Relaxed surfaces of Mg4Sb4Pd5 (P-43m)

Miller indices refer to the conventional cell with roughly a = 6.3 Å. A slab's termination, or an adsorbate's site, needn't be the most stable one. Unless it was free, the lattice is the bulk crystal's, which may come from another functional.

A (110) slab (12 Mg, 15 Pd and 12 Sb atoms), relaxed in r2SCAN+rVV10 with the first 13 atoms held:
39
Lattice="6.3249 0 0 0 8.9447 0 0 0 25.5442" pbc="T T F"
Pd 0 0 11.632
Sb 1.551 2.193 11.632
Mg 4.77 2.199 11.632
Pd 0 4.472 11.632
Pd 3.162 4.472 11.632
Mg 4.77 6.746 11.632
Sb 1.551 6.752 11.632
Mg 1.555 0 13.831
Sb 4.774 0 13.825
Pd 3.162 2.236 13.869
Mg 1.555 4.472 13.906
Sb 4.774 4.472 13.912
Pd 3.162 6.709 13.869
Sb 1.617 2.235 7.088
Sb 1.617 6.709 7.088
Mg 4.858 2.229 7.237
Pd 0.166 4.472 7.184
Mg 4.858 6.715 7.237
Pd 0.124 0 7.322
Pd 3.162 0 7.327
Mg 1.59 4.472 9.341
Sb 4.832 4.472 9.274
Sb 4.788 0 9.433
Pd 3.181 2.259 9.408
Pd 3.181 6.686 9.408
Mg 1.605 0 9.494
Pd 6.324 0 16.092
Sb 1.55 2.278 16.084
Mg 4.826 2.285 16.058
Sb 1.55 6.667 16.084
Mg 4.826 6.66 16.058
Pd 3.24 0 16.179
Pd 6.284 4.472 16.22
Pd 3.27 2.191 18.101
Pd 3.27 6.753 18.101
Mg 1.739 4.472 18.209
Mg 1.536 0 18.298
Sb 4.805 0 18.512
Sb 4.714 4.472 18.484

A (210) slab (32 Mg, 40 Pd and 32 Sb atoms), relaxed in r2SCAN+rVV10:
104
Lattice="12.6498 0 0 0 14.1429 0 0 0 25.6343" pbc="T T F"
Pd 0.039 0.196 7.304
Pd 3.071 7.074 7.503
Sb 7.914 2.103 7.75
Sb 1.595 2.194 7.778
Sb 4.542 9.212 7.771
Sb 11.21 9.439 7.781
Mg 11.098 2.155 7.979
Mg 1.564 9.244 8.005
Mg 4.935 2.049 8.095
Mg 8.47 8.949 8.242
Pd 6.391 4.146 8.749
Pd 0.085 4.214 8.723
Pd 3.148 4.218 8.695
Pd 9.389 4.121 8.778
Pd 3.215 11.268 8.839
Pd 9.573 11.326 8.894
Mg 10.95 6.46 9.108
Sb 4.785 13.429 9.117
Sb 11.157 13.421 9.182
Mg 7.759 13.616 9.209
Sb 7.868 6.34 9.259
Mg 4.797 6.356 9.316
Mg 1.555 13.526 9.265
Sb 1.487 6.363 9.388
Pd 6.277 8.533 9.734
Pd 12.546 8.459 9.938
Pd 3.149 1.436 9.982
Pd 9.487 1.367 10.016
Sb 11.092 3.562 10.727
Mg 4.803 10.516 10.735
Sb 1.515 10.566 10.734
Sb 7.825 10.567 10.719
Mg 7.872 3.447 10.805
Mg 1.576 3.475 10.774
Sb 4.724 3.573 10.779
Mg 11.128 10.543 10.788
Pd 3.218 12.726 11.324
Pd 9.411 12.799 11.341
Pd 9.473 5.673 11.385
Pd 6.293 12.745 11.381
Pd 12.638 12.724 11.435
Pd 3.142 5.69 11.483
Sb 4.777 7.799 12.033
Mg 7.83 7.764 11.993
Sb 1.55 0.719 12.122
Mg 4.742 0.734 12.079
Sb 7.829 0.741 12.142
Mg 11.101 0.709 12.075
Mg 1.51 7.802 12.08
Sb 11.07 7.756 12.071
Pd 6.276 2.843 12.836
Pd 12.6 2.814 12.798
Pd 3.115 9.924 12.82
Pd 9.439 9.876 12.815
Sb 1.504 4.916 13.493
Sb 7.874 4.938 13.512
Mg 4.776 4.948 13.559
Mg 11.067 4.924 13.555
Mg 1.505 12.036 13.641
Sb 4.745 12.044 13.563
Mg 7.835 11.998 13.554
Sb 11.102 12.001 13.601
Pd 6.313 7.076 14.199
Pd 3.148 14.127 14.249
Pd 9.467 14.11 14.152
Pd 3.086 7.001 14.294
Pd 9.543 7.074 14.31
Pd 12.618 7.055 14.253
Mg 1.547 2.21 14.829
Mg 4.803 9.257 14.846
Sb 4.767 2.095 14.907
Sb 11.049 2.085 14.855
Mg 7.901 2.182 14.861
Sb 1.5 9.233 14.916
Sb 7.84 9.234 14.9
Mg 11.128 9.284 14.9
Pd 3.162 4.29 15.619
Pd 9.474 4.221 15.652
Pd 6.222 11.341 15.696
Pd 12.602 11.267 15.9
Sb 7.812 13.437 16.247
Mg 11.121 13.444 16.319
Mg 1.435 6.184 16.425
Mg 7.879 6.274 16.369
Sb 1.543 13.46 16.375
Sb 4.833 6.379 16.452
Sb 11.11 6.371 16.518
Mg 4.625 13.34 16.526
Pd 3.248 8.474 16.74
Pd 9.54 8.532 16.795
Pd 6.41 1.443 16.911
Pd 9.473 1.44 16.94
Pd 0.066 1.511 16.885
Pd 3.064 1.536 16.857
Mg 2.145 10.851 17.392
Mg 11.26 3.608 17.539
Mg 7.889 10.556 17.63
Mg 4.773 3.502 17.655
Sb 7.92 3.463 17.856
Sb 1.589 3.554 17.884
Sb 4.885 10.361 17.853
Sb 10.867 10.588 17.864
Pd 9.396 12.726 18.131
Pd 6.364 5.461 18.33

A (111) slab (12 Mg, 15 Pd and 12 Sb atoms), relaxed in r2SCAN+rVV10 with the first 13 atoms held:
39
Lattice="8.9447 0 0 4.4724 7.7464 0 0 0 24.4076" pbc="T T F"
Mg 8.945 5.164 10.812
Mg 2.273 1.313 10.872
Mg 6.671 1.313 10.872
Mg 4.472 5.121 10.872
Pd 4.472 2.582 11.77
Pd 8.945 2.582 11.77
Pd 6.709 6.455 11.77
Pd 11.181 6.455 11.77
Sb 0 0 12.736
Sb 4.472 0.05 12.665
Sb 2.279 3.848 12.665
Sb 6.665 3.848 12.665
Pd 8.945 5.164 13.596
Mg 0 0 7.264
Mg 4.472 0.055 7.512
Mg 2.284 3.846 7.512
Mg 6.661 3.846 7.512
Pd 2.202 1.271 8.217
Pd 6.743 1.271 8.217
Pd 4.472 5.204 8.217
Pd 8.945 5.164 8.178
Sb 8.945 2.614 8.91
Sb 6.736 6.44 8.91
Sb 11.154 6.44 8.91
Sb 4.472 2.582 9.013
Pd 0 0 10.028
Mg 4.472 2.582 14.353
Mg 8.945 2.524 14.557
Mg 6.658 6.484 14.557
Mg 11.231 6.484 14.557
Pd 4.472 0.016 15.409
Pd 2.25 3.865 15.409
Pd 6.695 3.865 15.409
Pd 0 0 15.535
Sb 2.239 1.293 16.257
Sb 6.705 1.293 16.257
Sb 4.472 5.161 16.257
Sb 8.945 5.164 16.305
Pd 4.472 2.582 16.866

A (100) slab (16 Mg, 20 Pd and 16 Sb atoms), relaxed in r2SCAN+rVV10:
52
Lattice="6.3249 0 0 0 12.6498 0 0 0 26.9698" pbc="T T F"
Pd 0.037 0.024 7.331
Pd 3.201 9.466 7.516
Sb 1.613 1.58 8.639
Sb 4.79 4.786 8.633
Sb 1.499 7.852 8.614
Sb 4.802 11.12 8.672
Mg 4.842 1.568 8.817
Mg 4.826 7.784 8.817
Mg 1.562 11.112 8.812
Mg 1.397 4.941 8.886
Pd 3.145 3.261 10.12
Pd 3.177 0.042 10.314
Pd 0.063 3.154 10.331
Pd 3.17 6.306 10.336
Pd 6.314 9.477 10.32
Pd 3.077 9.345 10.438
Mg 4.774 11.106 11.85
Mg 1.582 1.557 11.883
Sb 4.775 1.581 11.942
Mg 4.791 4.749 11.866
Mg 1.503 7.815 11.904
Sb 1.564 11.105 11.914
Sb 1.584 4.745 12.001
Sb 4.78 7.863 11.961
Pd 3.157 9.485 13.437
Pd 3.168 3.161 13.533
Pd 6.312 6.302 13.514
Pd 0.013 12.626 13.456
Sb 1.545 1.538 15.008
Sb 1.55 7.906 15.028
Sb 4.741 11.07 14.969
Mg 4.822 1.49 15.066
Mg 1.55 4.781 15.12
Sb 4.761 4.78 15.056
Mg 4.743 7.882 15.087
Mg 1.534 11.074 15.103
Pd 3.248 3.02 16.531
Pd 0.011 3.152 16.65
Pd 6.262 9.479 16.639
Pd 3.155 12.631 16.634
Pd 3.148 6.366 16.656
Pd 3.18 9.586 16.85
Mg 4.928 11.266 18.084
Mg 1.498 1.459 18.153
Mg 4.763 4.787 18.158
Mg 1.483 7.892 18.153
Sb 1.523 4.795 18.298
Sb 4.712 7.905 18.331
Sb 1.535 11.111 18.336
Sb 4.825 1.527 18.355
Pd 3.124 3.141 19.453
Pd 6.288 6.349 19.638

A (320) slab (24 Mg, 30 Pd and 24 Sb atoms), relaxed in r2SCAN+rVV10 with the first 30 atoms held:
78
Lattice="6.3249 0 0 0 22.8047 0 0 0 24.8173" pbc="T T F"
Sb 1.551 4.867 10.64
Mg 4.77 4.86 10.639
Mg 1.555 16.219 10.668
Sb 4.774 16.218 10.674
Pd 0 7.017 11.071
Pd 3.162 18.419 11.071
Sb 1.551 9.167 11.501
Mg 4.77 9.173 11.502
Mg 1.555 20.619 11.473
Sb 4.774 20.62 11.467
Pd 3.162 0 11.948
Pd 0 11.402 11.948
Pd 3.162 11.402 11.948
Mg 1.555 2.185 12.423
Sb 4.774 2.184 12.429
Sb 1.551 13.638 12.395
Mg 4.77 13.632 12.393
Pd 3.162 4.386 12.825
Pd 0 15.788 12.825
Mg 1.555 6.586 13.227
Sb 4.774 6.587 13.221
Sb 1.551 17.938 13.255
Mg 4.77 17.944 13.256
Pd 3.162 8.771 13.702
Pd 0 20.173 13.702
Pd 3.162 20.173 13.702
Sb 1.551 22.409 14.149
Mg 4.77 22.403 14.148
Mg 1.555 10.957 14.177
Sb 4.774 10.955 14.183
Sb 4.812 21.683 7.043
Mg 1.983 21.374 7.462
Pd 0.048 12.46 7.695
Sb 4.825 3.119 7.846
Pd 3.281 0.944 7.859
Sb 1.602 14.51 7.926
Mg 1.506 3.076 8.052
Mg 4.816 14.499 8.133
Pd 3.244 5.163 8.614
Pd 3.154 16.641 8.599
Pd 0.06 16.652 8.569
Mg 4.653 18.959 8.703
Sb 4.747 7.439 8.784
Sb 1.548 18.854 8.884
Mg 1.688 7.409 8.989
Pd 6.293 21.024 9.199
Pd 3.226 9.596 9.516
Sb 4.778 11.804 9.642
Mg 1.556 11.892 9.726
Sb 1.539 0.408 9.808
Mg 4.846 0.373 9.809
Pd 3.236 2.66 10.148
Pd 6.311 2.642 10.23
Pd 3.159 14.022 10.223
Pd 3.158 13.135 14.546
Pd 6.263 1.751 14.678
Sb 4.766 15.329 14.942
Mg 1.584 15.371 14.92
Sb 1.528 3.945 14.977
Mg 4.792 3.947 14.98
Pd 0.067 6.196 15.327
Pd 3.147 6.182 15.345
Pd 3.166 17.563 15.441
Mg 4.819 8.369 15.817
Sb 1.595 8.339 15.981
Mg 1.489 19.59 15.968
Sb 4.819 19.742 16.008
Pd 3.226 21.892 16.118
Pd 0.108 10.547 16.255
Mg 1.688 1.289 16.611
Mg 4.833 12.733 16.672
Sb 1.602 12.694 16.829
Sb 4.682 1.265 16.859
Pd 3.175 3.433 16.908
Pd 0.111 14.93 17.021
Pd 3.134 14.954 17.011
Mg 4.929 17.115 17.417
Sb 1.609 17.085 17.721

A (320) slab (24 Mg, 30 Pd and 24 Sb atoms), relaxed in r2SCAN+rVV10 with the first 33 atoms held:
78
Lattice="6.3249 0 0 0 22.8047 0 0 0 26.2033" pbc="T T F"
Pd 0 7.894 11.149
Pd 3.162 7.894 11.149
Pd 3.162 19.296 11.149
Sb 1.551 10.129 11.596
Mg 4.77 10.123 11.595
Mg 1.555 21.482 11.624
Sb 4.774 21.481 11.63
Pd 3.162 0.877 12.027
Pd 0 12.279 12.027
Mg 1.555 3.077 12.429
Sb 4.774 3.078 12.423
Sb 1.551 14.43 12.457
Mg 4.77 14.436 12.458
Pd 3.162 5.263 12.904
Pd 0 16.665 12.904
Pd 3.162 16.665 12.904
Mg 4.77 18.894 13.349
Mg 1.555 7.448 13.379
Sb 4.774 7.447 13.385
Sb 1.551 18.9 13.351
Pd 3.162 9.648 13.781
Pd 0 21.05 13.781
Sb 1.551 0.396 14.211
Mg 4.77 0.402 14.212
Mg 1.555 11.848 14.183
Sb 4.774 11.849 14.177
Pd 0 2.631 14.658
Pd 3.162 2.631 14.658
Pd 3.162 14.034 14.658
Sb 1.551 4.867 15.105
Mg 4.77 4.86 15.104
Mg 1.555 16.219 15.133
Sb 4.774 16.218 15.139
Sb 4.875 22.606 7.078
Mg 1.472 22.567 7.287
Pd 3.267 1.708 7.933
Sb 4.728 3.967 7.959
Mg 1.696 3.919 8.208
Pd 3.241 6.123 8.762
Sb 4.785 8.347 8.825
Sb 1.568 19.622 8.923
Mg 1.525 8.299 8.986
Pd 3.239 21.712 8.993
Mg 4.929 19.636 9.137
Pd 0.027 21.878 9.417
Pd 3.238 10.427 9.589
Sb 4.741 12.713 9.744
Sb 1.55 1.341 9.899
Mg 4.834 1.276 9.914
Mg 1.697 12.679 9.955
Pd 6.268 3.51 10.199
Pd 3.22 14.887 10.482
Sb 4.801 17.064 10.607
Sb 1.536 5.639 10.719
Mg 4.813 5.651 10.746
Mg 1.514 17.174 10.67
Pd 0.065 7.073 15.454
Pd 3.157 18.404 15.508
Mg 4.81 9.232 15.9
Sb 4.813 20.581 15.931
Mg 1.611 20.652 15.872
Sb 1.591 9.187 16.055
Pd 3.141 11.438 16.241
Pd 0.081 11.428 16.274
Pd 3.224 0.002 16.404
Mg 4.825 13.611 16.762
Mg 1.541 2.054 16.863
Sb 1.586 13.585 16.931
Sb 4.819 2.213 16.993
Pd 3.13 4.203 17.07
Pd 0.094 15.784 17.198
Mg 4.859 17.993 17.64
Sb 1.627 17.9 17.786
Pd 0.175 20.163 18.001
Pd 3.153 20.154 17.966
Mg 4.878 22.28 18.471
Sb 1.659 22.319 18.694
Pd 0.071 1.538 18.952

A (221) slab (20 Mg, 25 Pd and 20 Sb atoms), relaxed in r2SCAN+rVV10 with the first 22 atoms held:
65
Lattice="8.9447 0 0 4.4724 13.4171 0 0 0 24.895" pbc="T T F"
Pd 4.472 4.472 10.893
Pd 8.945 4.472 10.893
Sb 2.279 5.934 11.41
Sb 6.665 5.934 11.41
Mg 4.472 12.635 11.447
Mg 8.945 12.659 11.377
Pd 2.236 0.745 11.947
Pd 6.709 0.745 11.947
Pd 8.945 7.454 11.947
Sb 4.472 2.279 12.444
Sb 8.945 2.251 12.526
Mg 6.671 8.969 12.483
Mg 11.218 8.969 12.483
Pd 4.472 10.436 13.002
Pd 8.945 10.436 13.002
Mg 4.472 5.205 13.485
Sb 6.665 11.897 13.518
Sb 11.224 11.897 13.518
Mg 8.945 5.181 13.555
Pd 4.472 0 14.056
Pd 2.236 6.709 14.056
Pd 6.709 6.709 14.056
Mg 8.945 0.882 7.357
Mg 4.472 1.046 7.653
Pd 2.188 2.359 7.984
Pd 6.757 2.359 7.984
Pd 4.472 9.015 8.009
Sb 8.945 3.902 8.128
Sb 4.472 3.876 8.174
Mg 6.677 10.457 8.455
Mg 11.212 10.457 8.455
Pd 4.472 11.972 8.835
Pd 8.945 11.969 8.836
Mg 4.472 6.645 9.239
Sb 6.719 13.39 9.202
Sb 11.171 13.39 9.202
Mg 8.945 6.651 9.26
Pd 8.945 1.633 9.912
Pd 6.72 8.168 9.941
Pd 11.17 8.168 9.941
Sb 8.945 9.675 10.211
Mg 2.287 3.068 10.447
Mg 6.658 3.068 10.447
Sb 4.472 9.681 10.455
Mg 2.207 1.571 14.625
Mg 6.738 1.571 14.625
Sb 4.472 8.224 14.551
Sb 8.945 8.186 14.674
Pd 4.472 3.056 15.144
Pd 8.945 3.003 15.163
Sb 2.213 4.485 15.7
Sb 6.732 4.485 15.7
Mg 4.472 11.236 15.656
Mg 8.945 11.179 15.666
Pd 4.472 5.97 15.989
Pd 6.719 12.671 16.119
Pd 11.171 12.671 16.119
Sb 8.945 0.701 16.532
Sb 4.472 0.779 16.639
Mg 6.719 7.482 16.662
Mg 11.17 7.482 16.662
Pd 4.472 9.009 17.051
Pd 8.945 9.084 17.146
Sb 6.693 10.358 17.605
Sb 11.197 10.358 17.605

A (210) slab (16 Mg, 20 Pd and 16 Sb atoms), relaxed in r2SCAN+rVV10 with the first 20 atoms held:
52
Lattice="6.3249 0 0 0 14.1429 0 0 0 24.9408" pbc="T T F"
Mg 1.555 3.524 10.731
Sb 4.774 3.522 10.737
Sb 1.551 10.566 10.682
Mg 4.77 10.572 10.684
Pd 3.162 5.657 11.403
Pd 0 12.729 11.403
Pd 3.162 12.729 11.403
Sb 1.551 0.748 12.124
Mg 4.77 0.742 12.122
Mg 1.555 7.79 12.075
Sb 4.774 7.792 12.069
Pd 0 2.829 12.817
Pd 3.162 9.9 12.817
Sb 1.551 4.909 13.511
Mg 4.77 4.915 13.513
Mg 1.555 12.01 13.56
Sb 4.774 12.008 13.565
Pd 3.162 0 14.231
Pd 0 7.071 14.231
Pd 3.162 7.071 14.231
Pd 0.059 0.182 7.289
Pd 3.185 7.118 7.468
Sb 1.639 2.173 7.754
Sb 4.701 9.254 7.771
Mg 4.823 2.149 7.983
Mg 1.682 9.205 8.016
Pd 0.101 4.193 8.694
Pd 3.158 4.237 8.682
Pd 3.237 11.302 8.781
Sb 4.804 13.44 9.16
Sb 1.534 6.382 9.324
Mg 4.81 6.363 9.317
Mg 1.56 13.525 9.251
Pd 6.263 8.512 9.893
Pd 3.168 1.418 10.007
Sb 4.764 2.094 14.874
Mg 1.569 2.185 14.855
Sb 1.521 9.247 14.894
Mg 4.829 9.274 14.888
Pd 3.175 4.268 15.622
Pd 6.284 11.328 15.78
Sb 1.542 13.459 16.339
Mg 1.486 6.212 16.397
Sb 4.826 6.365 16.464
Mg 4.633 13.328 16.507
Pd 3.236 8.481 16.739
Pd 0.063 1.465 16.894
Pd 3.121 1.533 16.879
Mg 1.963 10.795 17.459
Mg 4.899 3.596 17.555
Sb 1.564 3.536 17.823
Sb 4.777 10.436 17.823
